Relaxed crystal structures

GdZrF7 (P21), relaxed in r2SCAN:
{"group": "P2_1", "cell": {"a": 6.129, "b": 5.797, "c": 8.301, "beta": 102.84}, "sites": [["Gd", "2a", 0.3459, 0.25, 0.313], ["Zr", "2a", 0.1863, 0.2589, 0.7749], ["F", "2a", 0.1406, 0.2626, 0.5275], ["F", "2a", 0.2359, 0.2516, 0.0221], ["F", "2a", 0.3977, 0.5298, 0.7905], ["F", "2a", 0.4338, 0.026, 0.7897], ["F", "2a", 0.9446, 0.4972, 0.767], ["F", "2a", 0.9391, 0.0215, 0.7549], ["F", "2a", 0.5484, 0.4446, 0.5228]]}

GdHfF7 (P21), relaxed in r2SCAN:
{"group": "P2_1", "cell": {"a": 6.112, "b": 5.782, "c": 8.28, "beta": 102.81}, "sites": [["Gd", "2a", 0.3452, 0.25, 0.3127], ["Hf", "2a", 0.1866, 0.259, 0.775], ["F", "2a", 0.1405, 0.2639, 0.5283], ["F", "2a", 0.2349, 0.252, 0.0213], ["F", "2a", 0.3996, 0.5269, 0.7915], ["F", "2a", 0.432, 0.0255, 0.79], ["F", "2a", 0.947, 0.4977, 0.7671], ["F", "2a", 0.9407, 0.0224, 0.7551], ["F", "2a", 0.5499, 0.4435, 0.5229]]}

GdBiF6 (P21/m), relaxed in r2SCAN:
{"group": "P2_1/m", "cell": {"a": 6.658, "b": 7.073, "c": 4.404, "beta": 89.37}, "sites": [["Gd", "2e", 0.3698, 0.25, 0.064], ["Bi", "2e", 0.867, 0.25, 0.4343], ["F", "2e", 0.5112, 0.25, 0.5761], ["F", "2e", 0.0252, 0.25, 0.9232], ["F", "4f", 0.1672, 0.0668, 0.3893], ["F", "4f", 0.6619, 0.0642, 0.106]]}

GdBiF6 (Pmc21), relaxed in r2SCAN:
{"group": "Pmc2_1", "cell": {"a": 7.073, "b": 4.416, "c": 6.644}, "sites": [["Gd", "2a", 0, 0.8155, 0.369], ["Bi", "2b", 0.5, 0.6885, 0.632], ["F", "2a", 0, 0.331, 0.5205], ["F", "2b", 0.5, 0.1751, 0.4831], ["F", "4c", 0.1813, 0.1374, 0.1647], ["F", "4c", 0.3114, 0.3568, 0.8353]]}

GdInF6 (P21/m), relaxed in r2SCAN:
{"group": "P2_1/m", "cell": {"a": 6.061, "b": 6.863, "c": 4.646, "beta": 92.15}, "sites": [["Gd", "2e", 0.3625, 0.25, 0.048], ["In", "2e", 0.8687, 0.25, 0.4574], ["F", "2e", 0.5427, 0.25, 0.6067], ["F", "2e", 0.0193, 0.25, 0.8643], ["F", "4f", 0.1505, 0.0678, 0.3546], ["F", "4f", 0.6768, 0.064, 0.151]]}

Gd2O2(SO4) (C2/c), relaxed in r2SCAN:
{"group": "C2/c", "cell": {"a": 13.64, "b": 4.181, "c": 8.095, "beta": 107.66}, "sites": [["Gd", "8f", 0.1701, 0.492, 0.0844], ["S", "4e", 0, 0.0555, 0.25], ["O", "8f", 0.2458, 0.9826, 0.123], ["O", "8f", 0.9993, 0.2656, 0.1013], ["O", "8f", 0.0933, 0.8573, 0.2966]]}
